Relaxed structures from a DFT study of an adlayer of OH on Co/Si-terminated CoSi2(110)

They can include metastable forms and reference structures, such as a clean host or a free molecule. Learned potentials proposed many of the starting structures, and made any amorphous part.

A slab (Co30H12O12Si60), relaxed in rev-vdW-DF2 with the first 54 atoms held:
114
Lattice="11.3475 0 0 -3.7825 10.6985 0 0 0 25" pbc="T T F"
Co 0 0 6
Si 6.935 0.446 6
Si 9.456 1.337 6
Co 5.043 1.783 6
Si 0.63 2.229 6
Si 3.152 3.12 6
Co -1.261 3.566 6
Si 5.674 4.012 6
Si 8.195 4.904 6
Co 3.783 5.349 6
Si -0.63 5.795 6
Si 1.891 6.687 6
Co -2.522 7.132 6
Si 4.413 7.578 6
Si 6.935 8.47 6
Co 2.522 8.915 6
Si -1.891 9.361 6
Si 0.63 10.253 6
Si 1.261 0.446 7.891
Co 8.195 0.892 7.891
Si 3.783 1.337 7.891
Si 6.304 2.229 7.891
Co 1.891 2.675 7.891
Si 8.826 3.12 7.891
Si 0 4.012 7.891
Co 6.935 4.458 7.891
Si 2.522 4.904 7.891
Si 5.043 5.795 7.891
Co 0.63 6.241 7.891
Si 7.565 6.687 7.891
Si -1.261 7.578 7.891
Co 5.674 8.024 7.891
Si 1.261 8.47 7.891
Si 3.782 9.361 7.891
Co -0.63 9.807 7.891
Si 6.304 10.253 7.891
Co 0 0 9.783
Si 6.935 0.446 9.783
Si 9.456 1.337 9.783
Co 5.043 1.783 9.783
Si 0.63 2.229 9.783
Si 3.152 3.12 9.783
Co -1.261 3.566 9.783
Si 5.674 4.012 9.783
Si 8.195 4.904 9.783
Co 3.783 5.349 9.783
Si -0.63 5.795 9.783
Si 1.891 6.687 9.783
Co -2.522 7.132 9.783
Si 4.413 7.578 9.783
Si 6.935 8.47 9.783
Co 2.522 8.915 9.783
Si -1.891 9.361 9.783
Si 0.63 10.253 9.783
Si 5.138 5.809 11.49
Si 1.182 8.403 11.521
Si 3.754 1.29 11.551
Si 8.84 3.135 11.618
Si 7.551 6.719 11.631
Si 6.24 10.232 11.595
Si 1.25 0.447 11.71
Si 6.239 2.264 11.666
Si 0.044 3.976 11.653
Co 6.947 4.458 11.707
Si 2.577 5.022 11.698
Co 0.624 6.212 11.722
Si -1.281 7.488 11.697
Si 3.721 9.409 11.658
Co 8.137 0.922 11.802
Co -0.606 9.783 11.834
Co 2.043 2.737 11.946
Co 5.553 8.011 11.915
Co 2.197 9.112 13.338
Si 9.592 1.347 13.428
Co 4.713 2.061 13.393
Si 5.602 4.086 13.44
Si 8.328 4.798 13.421
Co 4.072 5.851 13.38
Si 2.043 6.836 13.429
Co 7.485 10.524 13.443
Si 6.662 0.663 13.543
Co -1.185 3.499 13.502
Co 8.796 6.968 13.482
Si 7.042 8.34 13.526
Si -2.007 9.245 13.501
Si 0.605 2.149 13.568
Si 0.547 10.511 13.637
Si 3.205 3.708 13.67
Si -0.327 5.586 13.748
Si 4.14 8.09 13.742
O 5.612 5.248 14.806
O 1.206 5.963 14.761
O 9.874 0.394 14.855
O 3.907 0.85 14.936
O 8.478 3.884 14.889
O -1.18 6.59 14.87
H 7.954 3.051 14.999
O 7.228 7.503 15.008
H 2.938 0.95 15.128
O 7.168 1.247 15.093
O 1.249 1.681 15.145
H 1.751 5.177 15.144
H 6.636 6.716 15.119
H 5.475 10.338 15.075
H -0.744 7.418 15.176
O 4.624 8.81 15.232
O -1.499 9.308 15.15
O 2.66 3.938 15.295
H 2.136 3.152 15.602
H 5.115 4.913 15.579
H 0.532 1.344 15.719
H 6.399 1.31 15.693
H -2.232 9.036 15.738
H 3.829 9.077 15.735

A slab (Co30H12O12Si60), relaxed in rev-vdW-DF2 with the first 54 atoms held:
114
Lattice="11.3475 0 0 -3.7825 10.6985 0 0 0 25" pbc="T T F"
Co 0 0 6
Si 6.935 0.446 6
Si 9.456 1.337 6
Co 5.043 1.783 6
Si 0.63 2.229 6
Si 3.152 3.12 6
Co -1.261 3.566 6
Si 5.674 4.012 6
Si 8.195 4.904 6
Co 3.783 5.349 6
Si -0.63 5.795 6
Si 1.891 6.687 6
Co -2.522 7.132 6
Si 4.413 7.578 6
Si 6.935 8.47 6
Co 2.522 8.915 6
Si -1.891 9.361 6
Si 0.63 10.253 6
Si 1.261 0.446 7.891
Co 8.195 0.892 7.891
Si 3.783 1.337 7.891
Si 6.304 2.229 7.891
Co 1.891 2.675 7.891
Si 8.826 3.12 7.891
Si 0 4.012 7.891
Co 6.935 4.458 7.891
Si 2.522 4.904 7.891
Si 5.043 5.795 7.891
Co 0.63 6.241 7.891
Si 7.565 6.687 7.891
Si -1.261 7.578 7.891
Co 5.674 8.024 7.891
Si 1.261 8.47 7.891
Si 3.782 9.361 7.891
Co -0.63 9.807 7.891
Si 6.304 10.253 7.891
Co 0 0 9.783
Si 6.935 0.446 9.783
Si 9.456 1.337 9.783
Co 5.043 1.783 9.783
Si 0.63 2.229 9.783
Si 3.152 3.12 9.783
Co -1.261 3.566 9.783
Si 5.674 4.012 9.783
Si 8.195 4.904 9.783
Co 3.783 5.349 9.783
Si -0.63 5.795 9.783
Si 1.891 6.687 9.783
Co -2.522 7.132 9.783
Si 4.413 7.578 9.783
Si 6.935 8.47 9.783
Co 2.522 8.915 9.783
Si -1.891 9.361 9.783
Si 0.63 10.253 9.783
Si 5.145 5.804 11.484
Si 1.149 8.366 11.521
Si 3.889 9.368 11.503
Si 3.757 1.325 11.562
Si 8.792 3.091 11.583
Si 7.586 6.696 11.643
Si 6.284 10.252 11.609
Si 1.278 0.446 11.702
Si 6.168 2.301 11.691
Si 0.059 3.943 11.654
Co 6.946 4.452 11.715
Si 2.571 5.06 11.708
Si -1.287 7.528 11.698
Co 0.628 6.212 11.757
Co -0.574 9.807 11.84
Co 8.03 0.883 11.913
Co 5.635 7.994 11.882
Co 2.05 2.756 11.966
Co 2.339 9.402 13.061
Co 4.009 5.935 13.319
Co 4.604 2.16 13.434
Si 8.262 4.786 13.445
Si -0.718 5.6 13.396
Si 9.56 1.254 13.479
Si 0.572 2.133 13.53
Co 10.067 3.399 13.451
Si 5.521 4.172 13.454
Si 2.01 7.082 13.505
Si 7.076 8.369 13.503
Si -1.945 9.215 13.534
Co 7.537 10.523 13.451
Co 8.82 6.947 13.556
Si 6.573 0.896 13.689
Si 3.1 3.845 13.739
Si 4.137 8.18 13.655
Si 0.535 10.561 13.659
O 5.632 5.32 14.828
O 9.895 0.323 14.897
O 3.831 0.879 14.946
O 8.52 3.836 14.866
O -0.964 6.348 14.911
O 7.307 7.47 14.949
H 7.963 3.031 15.041
H 2.858 0.971 15.128
O 1.177 1.74 15.13
H 6.68 6.705 15.067
O 1.524 6.939 15.146
H 5.512 10.247 15.109
O 7.138 1.403 15.235
H -0.157 6.881 15.178
O 4.62 8.794 15.19
O -1.458 9.319 15.165
O 2.423 4.17 15.261
H 1.775 6.038 15.468
H 1.919 3.398 15.611
H 5.131 5.017 15.61
H 0.472 1.348 15.684
H -1.996 8.747 15.746
H 3.822 9.008 15.714
H 6.384 1.543 15.841

A slab (Co30H12O12Si60), relaxed in rev-vdW-DF2 with the first 54 atoms held:
114
Lattice="11.3475 0 0 -3.7825 10.6985 0 0 0 25" pbc="T T F"
Co 0 0 6
Si 6.935 0.446 6
Si 9.456 1.337 6
Co 5.043 1.783 6
Si 0.63 2.229 6
Si 3.152 3.12 6
Co -1.261 3.566 6
Si 5.674 4.012 6
Si 8.195 4.904 6
Co 3.783 5.349 6
Si -0.63 5.795 6
Si 1.891 6.687 6
Co -2.522 7.132 6
Si 4.413 7.578 6
Si 6.935 8.47 6
Co 2.522 8.915 6
Si -1.891 9.361 6
Si 0.63 10.253 6
Si 1.261 0.446 7.891
Co 8.195 0.892 7.891
Si 3.783 1.337 7.891
Si 6.304 2.229 7.891
Co 1.891 2.675 7.891
Si 8.826 3.12 7.891
Si 0 4.012 7.891
Co 6.935 4.458 7.891
Si 2.522 4.904 7.891
Si 5.043 5.795 7.891
Co 0.63 6.241 7.891
Si 7.565 6.687 7.891
Si -1.261 7.578 7.891
Co 5.674 8.024 7.891
Si 1.261 8.47 7.891
Si 3.782 9.361 7.891
Co -0.63 9.807 7.891
Si 6.304 10.253 7.891
Co 0 0 9.783
Si 6.935 0.446 9.783
Si 9.456 1.337 9.783
Co 5.043 1.783 9.783
Si 0.63 2.229 9.783
Si 3.152 3.12 9.783
Co -1.261 3.566 9.783
Si 5.674 4.012 9.783
Si 8.195 4.904 9.783
Co 3.783 5.349 9.783
Si -0.63 5.795 9.783
Si 1.891 6.687 9.783
Co -2.522 7.132 9.783
Si 4.413 7.578 9.783
Si 6.935 8.47 9.783
Co 2.522 8.915 9.783
Si -1.891 9.361 9.783
Si 0.63 10.253 9.783
Si 3.961 9.368 11.449
Si 3.748 1.325 11.543
Si 5.142 5.777 11.511
Si 1.133 8.362 11.511
Si 8.841 3.071 11.634
Si 7.567 6.689 11.596
Si 1.276 0.436 11.671
Si 6.177 2.324 11.69
Si 0.032 3.976 11.652
Si 2.523 5.002 11.662
Si -1.304 7.542 11.669
Si 6.339 10.232 11.663
Co 6.979 4.455 11.763
Co 0.617 6.223 11.759
Co -0.601 9.804 11.807
Co 8.029 0.866 11.914
Co 2.03 2.74 11.934
Co 5.628 7.968 11.906
Co 2.392 9.501 12.936
Co 3.847 5.949 13.246
Co 4.603 2.171 13.399
Si -0.717 5.669 13.429
Si 9.576 1.236 13.47
Si 0.604 2.079 13.476
Co -1.181 3.353 13.532
Si 5.475 4.25 13.486
Si 8.324 4.735 13.479
Co 8.787 6.884 13.485
Si 1.888 7.181 13.545
Si 7.071 8.378 13.532
Si -1.918 9.141 13.512
Co 7.628 10.502 13.542
Si 4.083 8.19 13.633
Si 0.542 10.584 13.581
Si 6.57 0.938 13.683
Si 3.082 3.825 13.748
O -0.164 4.785 14.842
O 9.837 0.305 14.893
O 3.832 0.829 14.915
O 1.156 1.191 14.892
O 8.561 3.784 14.895
O 7.32 7.383 14.921
O 5.842 5.085 14.981
H 6.697 6.612 15.048
H 2.852 0.947 15.06
H 7.972 3.003 15.085
O 1.241 7.308 15.093
O -1.221 8.859 15.068
H 5.443 10.235 15.083
O 7.096 1.431 15.245
H 0.43 7.864 15.168
O 4.554 8.752 15.186
O 2.476 3.921 15.306
H 1.638 4.436 15.369
H -0.795 4.857 15.587
H 5.137 4.958 15.646
H 0.55 1.259 15.656
H -1.892 8.59 15.725
H 3.761 8.938 15.728
H 6.319 1.604 15.813

A slab (Co30H14O14Si60), relaxed in rev-vdW-DF2 with the first 54 atoms held:
118
Lattice="11.3475 0 0 -3.7825 10.6985 0 0 0 25" pbc="T T F"
Co 0 0 6
Si 6.935 0.446 6
Si 9.456 1.337 6
Co 5.043 1.783 6
Si 0.63 2.229 6
Si 3.152 3.12 6
Co -1.261 3.566 6
Si 5.674 4.012 6
Si 8.195 4.904 6
Co 3.783 5.349 6
Si -0.63 5.795 6
Si 1.891 6.687 6
Co -2.522 7.132 6
Si 4.413 7.578 6
Si 6.935 8.47 6
Co 2.522 8.915 6
Si -1.891 9.361 6
Si 0.63 10.253 6
Si 1.261 0.446 7.891
Co 8.195 0.892 7.891
Si 3.783 1.337 7.891
Si 6.304 2.229 7.891
Co 1.891 2.675 7.891
Si 8.826 3.12 7.891
Si 0 4.012 7.891
Co 6.935 4.458 7.891
Si 2.522 4.904 7.891
Si 5.043 5.795 7.891
Co 0.63 6.241 7.891
Si 7.565 6.687 7.891
Si -1.261 7.578 7.891
Co 5.674 8.024 7.891
Si 1.261 8.47 7.891
Si 3.782 9.361 7.891
Co -0.63 9.807 7.891
Si 6.304 10.253 7.891
Co 0 0 9.783
Si 6.935 0.446 9.783
Si 9.456 1.337 9.783
Co 5.043 1.783 9.783
Si 0.63 2.229 9.783
Si 3.152 3.12 9.783
Co -1.261 3.566 9.783
Si 5.674 4.012 9.783
Si 8.195 4.904 9.783
Co 3.783 5.349 9.783
Si -0.63 5.795 9.783
Si 1.891 6.687 9.783
Co -2.522 7.132 9.783
Si 4.413 7.578 9.783
Si 6.935 8.47 9.783
Co 2.522 8.915 9.783
Si -1.891 9.361 9.783
Si 0.63 10.253 9.783
Si 0.107 4.093 11.498
Si 5.147 5.76 11.509
Si 1.134 8.478 11.475
Si 6.158 10.186 11.465
Si 1.251 0.494 11.646
Si 6.346 2.235 11.594
Si 3.784 1.367 11.663
Si 8.902 3.11 11.701
Si 2.63 4.949 11.728
Si 7.603 6.699 11.687
Si -1.264 7.541 11.673
Si 3.692 9.291 11.688
Co 5.625 7.966 11.782
Co -0.696 9.827 11.762
Co 8.167 0.853 11.922
Co 1.903 2.722 11.859
Co 6.991 4.435 11.876
Co 0.722 6.278 11.97
Co -0.938 3.636 13.333
Co 2.2 8.69 13.332
Co 7.264 10.597 13.255
Co 5.167 1.718 13.42
Co 4.126 5.446 13.394
Si -2.144 9.432 13.446
Si 3.393 3.226 13.504
Si 8.471 4.888 13.535
Co -2.471 7.16 13.529
Si 6.934 8.414 13.523
Si 0.637 10.348 13.465
Si 6.824 0.124 13.597
Si 9.526 1.555 13.575
Si 0.583 1.99 13.556
Si 4.224 7.742 13.575
Si 5.806 3.964 13.695
Si -0.574 5.932 13.742
Si 2.16 6.472 13.724
O 0.797 9.194 14.825
O 6.154 2.78 14.947
O 5.568 5.341 14.854
O -0.929 7.128 14.934
O 7.355 7.518 14.926
O -0.229 4.672 14.968
H -0.317 7.914 14.968
H 6.756 6.755 15.129
O 4.776 8.27 15.075
O -1.886 9.903 15.103
O 1 1.741 15.204
O 3.193 3.155 15.18
O 8.324 4.557 15.212
O 3.421 10.619 15.248
H 1.332 0.807 15.345
O 9.116 1.694 15.259
O 2.024 6.092 15.348
H 8.053 3.639 15.424
H 4.3 9.092 15.363
H 2.37 2.658 15.451
H 7.868 0.595 15.556
H -0.994 4.671 15.591
H 1.371 5.387 15.557
H 1.308 9.541 15.585
H 5.475 2.782 15.654
H 5.088 5.144 15.683
H -2.292 9.25 15.707
H 9.942 1.762 15.78

A slab (Co30H14O14Si60), relaxed in rev-vdW-DF2 with the first 54 atoms held:
118
Lattice="11.3475 0 0 -3.7825 10.6985 0 0 0 25" pbc="T T F"
Co 0 0 6
Si 6.935 0.446 6
Si 9.456 1.337 6
Co 5.043 1.783 6
Si 0.63 2.229 6
Si 3.152 3.12 6
Co -1.261 3.566 6
Si 5.674 4.012 6
Si 8.195 4.904 6
Co 3.783 5.349 6
Si -0.63 5.795 6
Si 1.891 6.687 6
Co -2.522 7.132 6
Si 4.413 7.578 6
Si 6.935 8.47 6
Co 2.522 8.915 6
Si -1.891 9.361 6
Si 0.63 10.253 6
Si 1.261 0.446 7.891
Co 8.195 0.892 7.891
Si 3.783 1.337 7.891
Si 6.304 2.229 7.891
Co 1.891 2.675 7.891
Si 8.826 3.12 7.891
Si 0 4.012 7.891
Co 6.935 4.458 7.891
Si 2.522 4.904 7.891
Si 5.043 5.795 7.891
Co 0.63 6.241 7.891
Si 7.565 6.687 7.891
Si -1.261 7.578 7.891
Co 5.674 8.024 7.891
Si 1.261 8.47 7.891
Si 3.782 9.361 7.891
Co -0.63 9.807 7.891
Si 6.304 10.253 7.891
Co 0 0 9.783
Si 6.935 0.446 9.783
Si 9.456 1.337 9.783
Co 5.043 1.783 9.783
Si 0.63 2.229 9.783
Si 3.152 3.12 9.783
Co -1.261 3.566 9.783
Si 5.674 4.012 9.783
Si 8.195 4.904 9.783
Co 3.783 5.349 9.783
Si -0.63 5.795 9.783
Si 1.891 6.687 9.783
Co -2.522 7.132 9.783
Si 4.413 7.578 9.783
Si 6.935 8.47 9.783
Co 2.522 8.915 9.783
Si -1.891 9.361 9.783
Si 0.63 10.253 9.783
Si 6.165 10.162 11.446
Si 0.098 4.039 11.465
Si 5.202 5.8 11.465
Si -1.266 7.622 11.536
Si 1.171 8.419 11.513
Si 3.763 1.351 11.607
Si 1.211 0.47 11.688
Si 6.316 2.239 11.682
Si 8.927 3.136 11.715
Si 2.572 5.031 11.696
Si 7.638 6.706 11.714
Si 3.663 9.375 11.742
Co 7.04 4.459 11.751
Co 8.239 0.901 11.911
Co 1.918 2.737 11.904
Co 5.617 7.991 12.013
Co -0.661 9.828 11.956
Co 0.467 6.2 12.093
Co 4.124 5.738 13.33
Co 7.155 10.6 13.286
Co -0.887 3.849 13.366
Si 5.649 4.026 13.427
Co -2.185 7.091 13.418
Co 2.119 8.927 13.38
Si 6.679 0.428 13.532
Co 4.889 1.953 13.462
Si 8.42 4.93 13.479
Si 2.151 6.688 13.506
Si 0.571 1.998 13.584
Si 3.258 3.585 13.555
Si -2.192 9.466 13.573
Si 9.524 1.717 13.659
Si 7.148 8.202 13.66
Si 4.149 7.96 13.771
Si 0.463 10.431 13.779
Si -0.131 5.861 14.369
O 5.511 5.084 14.864
O 3.914 0.943 14.957
O 0.785 9.147 14.987
H 2.967 1.214 15.071
O 1.279 1.75 15.142
O 8.118 4.544 15.147
O 1.468 6.093 15.095
O -0.997 7.087 15.14
O 7.054 0.249 15.19
O 2.745 3.886 15.196
H -0.479 7.933 15.248
O 8.957 1.932 15.255
O -0.518 4.499 15.335
H 1.96 5.198 15.314
O 6.997 8.069 15.332
O 4.43 8.518 15.339
O -2.068 9.785 15.274
H 8.589 2.843 15.397
H 1.131 0.83 15.481
H 7.762 0.912 15.465
H 4.899 4.702 15.528
H 7.267 4.922 15.471
H 4.034 9.429 15.465
H 2.188 3.147 15.559
H 6.06 8.248 15.628
H -1.424 4.567 15.723
H -2.745 9.215 15.714
H 1.219 9.515 15.784

A slab (Co30H14O14Si60), relaxed in rev-vdW-DF2 with the first 54 atoms held:
118
Lattice="11.3475 0 0 -3.7825 10.6985 0 0 0 25" pbc="T T F"
Co 0 0 6
Si 6.935 0.446 6
Si 9.456 1.337 6
Co 5.043 1.783 6
Si 0.63 2.229 6
Si 3.152 3.12 6
Co -1.261 3.566 6
Si 5.674 4.012 6
Si 8.195 4.904 6
Co 3.783 5.349 6
Si -0.63 5.795 6
Si 1.891 6.687 6
Co -2.522 7.132 6
Si 4.413 7.578 6
Si 6.935 8.47 6
Co 2.522 8.915 6
Si -1.891 9.361 6
Si 0.63 10.253 6
Si 1.261 0.446 7.891
Co 8.195 0.892 7.891
Si 3.783 1.337 7.891
Si 6.304 2.229 7.891
Co 1.891 2.675 7.891
Si 8.826 3.12 7.891
Si 0 4.012 7.891
Co 6.935 4.458 7.891
Si 2.522 4.904 7.891
Si 5.043 5.795 7.891
Co 0.63 6.241 7.891
Si 7.565 6.687 7.891
Si -1.261 7.578 7.891
Co 5.674 8.024 7.891
Si 1.261 8.47 7.891
Si 3.782 9.361 7.891
Co -0.63 9.807 7.891
Si 6.304 10.253 7.891
Co 0 0 9.783
Si 6.935 0.446 9.783
Si 9.456 1.337 9.783
Co 5.043 1.783 9.783
Si 0.63 2.229 9.783
Si 3.152 3.12 9.783
Co -1.261 3.566 9.783
Si 5.674 4.012 9.783
Si 8.195 4.904 9.783
Co 3.783 5.349 9.783
Si -0.63 5.795 9.783
Si 1.891 6.687 9.783
Co -2.522 7.132 9.783
Si 4.413 7.578 9.783
Si 6.935 8.47 9.783
Co 2.522 8.915 9.783
Si -1.891 9.361 9.783
Si 0.63 10.253 9.783
Si 6.132 10.16 11.445
Si 0.119 4.077 11.472
Si 5.191 5.742 11.467
Si 1.148 8.458 11.489
Si 3.756 1.363 11.605
Si 1.243 0.486 11.66
Si 6.298 2.25 11.678
Si 8.919 3.09 11.704
Si 2.622 5.046 11.718
Si 7.581 6.705 11.673
Si -1.289 7.544 11.688
Si 3.641 9.371 11.708
Co 7.038 4.442 11.756
Co 8.191 0.875 11.902
Co 1.938 2.767 11.933
Co 0.661 6.265 11.929
Co 5.529 7.953 11.86
Co -0.675 9.835 11.877
Co 7.224 10.562 13.244
Co -0.869 3.599 13.32
Co 4.136 5.739 13.336
Co 2.12 8.942 13.36
Si 6.638 0.447 13.506
Co 4.89 1.967 13.457
Si 5.698 4.035 13.51
Si 8.474 4.81 13.5
Co -2.513 7.11 13.525
Si 6.923 8.349 13.518
Si -2.198 9.39 13.505
Si 9.538 1.559 13.623
Si 0.624 1.92 13.582
Si 3.271 3.611 13.62
Si 2.117 6.667 13.669
Si 4.14 7.981 13.692
Si 0.432 10.43 13.705
Si -0.558 5.867 13.77
O 5.554 5.259 14.813
O 0.695 9.06 14.849
O -0.175 4.6 14.935
O -1.026 7.035 14.931
O 3.954 0.888 14.965
O 7.245 7.479 14.957
H -0.405 7.819 14.991
H 3.016 1.183 15.116
O 1.318 1.654 15.136
O 8.137 4.329 15.091
H 6.668 6.688 15.12
O 9.109 1.787 15.243
O 2.798 3.837 15.239
O 4.652 8.608 15.163
O -2.06 9.726 15.211
O 6.956 0.372 15.255
H 8.438 3.399 15.282
O 1.785 6.44 15.301
H 1.154 0.732 15.465
H 8.324 1.224 15.496
H 4.121 9.364 15.492
H 2.18 3.144 15.57
H 5.083 4.923 15.602
H 1.999 5.514 15.564
H 6.218 0.806 15.729
H -0.83 4.6 15.664
H -2.518 9.024 15.716
H 1.052 9.287 15.729

A slab (Co30H14O14Si60), relaxed in rev-vdW-DF2 with the first 54 atoms held:
118
Lattice="11.3475 0 0 -3.7825 10.6985 0 0 0 25" pbc="T T F"
Co 0 0 6
Si 6.935 0.446 6
Si 9.456 1.337 6
Co 5.043 1.783 6
Si 0.63 2.229 6
Si 3.152 3.12 6
Co -1.261 3.566 6
Si 5.674 4.012 6
Si 8.195 4.904 6
Co 3.783 5.349 6
Si -0.63 5.795 6
Si 1.891 6.687 6
Co -2.522 7.132 6
Si 4.413 7.578 6
Si 6.935 8.47 6
Co 2.522 8.915 6
Si -1.891 9.361 6
Si 0.63 10.253 6
Si 1.261 0.446 7.891
Co 8.195 0.892 7.891
Si 3.783 1.337 7.891
Si 6.304 2.229 7.891
Co 1.891 2.675 7.891
Si 8.826 3.12 7.891
Si 0 4.012 7.891
Co 6.935 4.458 7.891
Si 2.522 4.904 7.891
Si 5.043 5.795 7.891
Co 0.63 6.241 7.891
Si 7.565 6.687 7.891
Si -1.261 7.578 7.891
Co 5.674 8.024 7.891
Si 1.261 8.47 7.891
Si 3.782 9.361 7.891
Co -0.63 9.807 7.891
Si 6.304 10.253 7.891
Co 0 0 9.783
Si 6.935 0.446 9.783
Si 9.456 1.337 9.783
Co 5.043 1.783 9.783
Si 0.63 2.229 9.783
Si 3.152 3.12 9.783
Co -1.261 3.566 9.783
Si 5.674 4.012 9.783
Si 8.195 4.904 9.783
Co 3.783 5.349 9.783
Si -0.63 5.795 9.783
Si 1.891 6.687 9.783
Co -2.522 7.132 9.783
Si 4.413 7.578 9.783
Si 6.935 8.47 9.783
Co 2.522 8.915 9.783
Si -1.891 9.361 9.783
Si 0.63 10.253 9.783
Si 6.103 10.153 11.376
Si 0.088 4.082 11.514
Si 5.181 5.766 11.493
Si 1.153 8.466 11.457
Si 3.753 1.359 11.617
Si -1.262 7.588 11.576
Si 1.217 0.44 11.669
Si 6.285 2.235 11.704
Si 8.91 3.059 11.708
Si 2.592 5.021 11.706
Si 7.602 6.682 11.701
Si 3.622 9.344 11.727
Co 7.039 4.426 11.76
Co 8.167 0.841 11.885
Co 1.889 2.71 11.902
Co -0.683 9.825 11.949
Co 0.636 6.29 11.959
Co 5.576 7.992 11.958
Co 7.09 10.454 13.225
Co 2.053 8.902 13.338
Co -0.899 3.535 13.366
Si 8.51 4.872 13.445
Co 4.088 5.707 13.36
Co -2.325 7.128 13.432
Si 6.626 0.385 13.526
Co 4.868 1.943 13.489
Si 5.658 4.031 13.495
Si 9.465 1.524 13.63
Si 0.55 1.812 13.575
Si 3.222 3.574 13.596
Si 7.039 8.162 13.647
Si -2.238 9.4 13.568
Si 2.101 6.644 13.701
Si 4.096 7.95 13.72
Si -0.472 5.793 13.836
Si 0.411 10.409 13.792
O 5.432 5.128 14.822
O -0.136 4.511 14.932
O 0.718 9.087 14.94
O 3.882 0.911 14.972
O -1.011 6.974 14.97
H 2.927 1.163 15.086
O 1.256 1.563 15.127
H 0.829 4.341 15.104
O 8.11 4.486 15.092
H 6.146 5.768 15.059
H -0.401 7.75 15.117
O 6.989 0.227 15.184
O 8.933 1.857 15.215
O 2.534 3.806 15.151
H 8.665 2.808 15.345
O 1.729 6.474 15.347
O 6.857 7.666 15.259
O 4.434 8.543 15.265
O -2.092 9.704 15.28
H 4.01 9.436 15.423
H 1.138 0.628 15.455
H 7.681 0.901 15.467
H 2.197 2.966 15.549
H 5.988 8.024 15.609
H 8.6 5.042 15.729
H 2.294 5.799 15.773
H -2.635 9.044 15.76
H 1.171 9.363 15.762

A slab (Co30H16O16Si60), relaxed in rev-vdW-DF2 with the first 54 atoms held:
122
Lattice="11.3475 0 0 -3.7825 10.6985 0 0 0 25" pbc="T T F"
Co 0 0 6
Si 6.935 0.446 6
Si 9.456 1.337 6
Co 5.043 1.783 6
Si 0.63 2.229 6
Si 3.152 3.12 6
Co -1.261 3.566 6
Si 5.674 4.012 6
Si 8.195 4.904 6
Co 3.783 5.349 6
Si -0.63 5.795 6
Si 1.891 6.687 6
Co -2.522 7.132 6
Si 4.413 7.578 6
Si 6.935 8.47 6
Co 2.522 8.915 6
Si -1.891 9.361 6
Si 0.63 10.253 6
Si 1.261 0.446 7.891
Co 8.195 0.892 7.891
Si 3.783 1.337 7.891
Si 6.304 2.229 7.891
Co 1.891 2.675 7.891
Si 8.826 3.12 7.891
Si 0 4.012 7.891
Co 6.935 4.458 7.891
Si 2.522 4.904 7.891
Si 5.043 5.795 7.891
Co 0.63 6.241 7.891
Si 7.565 6.687 7.891
Si -1.261 7.578 7.891
Co 5.674 8.024 7.891
Si 1.261 8.47 7.891
Si 3.782 9.361 7.891
Co -0.63 9.807 7.891
Si 6.304 10.253 7.891
Co 0 0 9.783
Si 6.935 0.446 9.783
Si 9.456 1.337 9.783
Co 5.043 1.783 9.783
Si 0.63 2.229 9.783
Si 3.152 3.12 9.783
Co -1.261 3.566 9.783
Si 5.674 4.012 9.783
Si 8.195 4.904 9.783
Co 3.783 5.349 9.783
Si -0.63 5.795 9.783
Si 1.891 6.687 9.783
Co -2.522 7.132 9.783
Si 4.413 7.578 9.783
Si 6.935 8.47 9.783
Co 2.522 8.915 9.783
Si -1.891 9.361 9.783
Si 0.63 10.253 9.783
Si 5.186 5.823 11.414
Si 3.717 1.323 11.531
Si 6.2 10.199 11.522
Si -1.195 7.565 11.555
Si 1.223 8.484 11.553
Si 1.211 0.451 11.657
Si 6.267 2.237 11.678
Si 8.832 3.099 11.659
Si 0.005 4.041 11.664
Si 2.605 4.942 11.676
Si 7.624 6.725 11.699
Si 3.717 9.324 11.715
Co 8.155 0.871 11.823
Co 1.919 2.715 11.828
Co 6.955 4.474 11.845
Co -0.644 9.82 11.846
Co 0.714 6.259 11.88
Co 5.589 7.976 11.975
Co 4.194 5.57 13.27
Co 7.333 10.581 13.339
Si 6.636 0.394 13.443
Co 4.781 1.782 13.373
Si 0.502 2.071 13.437
Co -2.28 7.233 13.405
Co 2.334 8.834 13.425
Si 3.245 3.488 13.537
Co -1.259 3.561 13.481
Si 5.634 3.831 13.524
Si 8.338 5.073 13.516
Si 7.103 8.334 13.55
Si -2.096 9.475 13.505
Si 9.349 1.397 13.631
Si 2.183 6.6 13.598
Si -0.494 5.748 13.675
Si 0.52 10.228 13.685
Si 4.392 7.968 13.97
O 8.763 2.584 14.781
O -0.9 6.973 14.833
O 9.929 0.325 14.89
O 3.891 0.76 14.852
O -0.115 4.542 14.889
O 4.77 6.547 14.949
O 0.833 8.977 14.909
H 2.933 0.906 15.035
O 1.107 1.836 15.049
H -0.242 7.713 14.971
O 6.893 0.554 15.144
O 7.893 5.273 15.146
H 5.594 10.205 15.141
O 5.985 3.498 15.205
O 2.859 3.687 15.193
O 1.981 6.263 15.249
O 7.243 7.913 15.187
O -1.964 9.782 15.191
O 4.595 9.041 15.308
H 2.086 5.291 15.419
H 7.249 6.937 15.378
H 3.883 9.716 15.435
H 0.657 1.101 15.512
H 6.822 1.483 15.451
H 2.166 3.034 15.477
H 7.21 4.619 15.452
H 4.061 6.433 15.621
H -2.587 9.156 15.63
H 9.138 2.407 15.665
H 5.134 3.519 15.693
H -0.562 4.803 15.719
H 1.084 9.367 15.77
